Crystal record: Ca2Pt3Cu (R-3m)

The starting structure is a guess, made by putting other elements into another crystal's structure, and relaxing or resizing it with learned potentials.

r2SCAN: meta-GGA DFT (our DFT code), gave the structure
HSE06: hybrid DFT (our DFT code), relaxed for itself

Computing times, on virtual CPUs of a shared AMD EPYC server
Method | k-points | One run
r2SCAN (our DFT code) | 8×8×8 | 45 s on 1 CPU
r2SCAN+SOC (our DFT code) | 8×8×8 | 90 s on 1 CPU
mBEEF (VASP) | 8×8×8 | not given
HSE06 (our DFT code) | 7×7×7 | 53 s on 6 CPUs
One run is the wall time to compute the 6-atom cell from scratch, at fixed geometry with those k-points, plus any analysis of its bands, orbitals and charges, which differs between methods.

The plasma energy is the unscreened one, from the bands' slopes on the Fermi surface, which was sampled on a fine grid of its own, and not on the k-mesh. It is not the plasmon's energy, which is shifted by transitions between bands. Among metals that have been measured, Drude fits to optical data mostly come within 10% of such values for simple and noble metals. They are up to about 40% lower for transition metals and their compounds, and lower still for strongly correlated ones. The mean over directions is a root mean square. Spin-orbit coupling can matter with Pt: in tests on metals with 5d elements, it lowered the plasma energy by 5% typically and 17% at most. The resistivity is only the part that phonons cause in a perfect, ordered crystal, by the Boltzmann equation with harmonic phonons and no thermal expansion. In tests, half of 74 compounds measured 1.1 to 2 times r2SCAN's value, or 1.2 to 2.1 times PBEsol's, in part from their defects. A quarter measured more, carbides often several times as much, and a few about a third less than was computed. Spin-orbit coupling is left out, and can matter with Pt: in tests with Ta, W, Re, Ir and Pt, leaving it out put the resistivity 4 to 36% low. The mean over directions is the inverse of the mean conductivity, and is near a polycrystal's value. HSE06 tends to make a metal's bands too wide and its moments too large, so a GGA is often nearer to measurement.

Method | Formation energy (eV/atom) | Volume per atom (Å³) | Resistivity from phonons at 300 K (mean over directions), in μΩ cm | Drude plasma energy (mean over directions), in eV
r2SCAN | −0.889 | 18.02 | 18.9 | 4.45
HSE06 | −0.876 | 18.23 | n/a | n/a

It has no band gap in r2SCAN. It has none in HSE06 either.

At 0 K, r2SCAN finds no imaginary vibration in a supercell of 48 atoms.

The crystal is trigonal (R-3m). Its primitive cell in extended XYZ format, in Å:
6
Lattice="2.7378 1.5807 4.1634 -2.7378 1.5807 4.1634 0 -3.1613 4.1634" pbc="T T T"
Ca 0 0 4.676
Ca 0 0 7.814
Cu 0 0 0
Pt 0 -1.581 2.082
Pt 1.369 0.79 2.082
Pt -1.369 0.79 2.082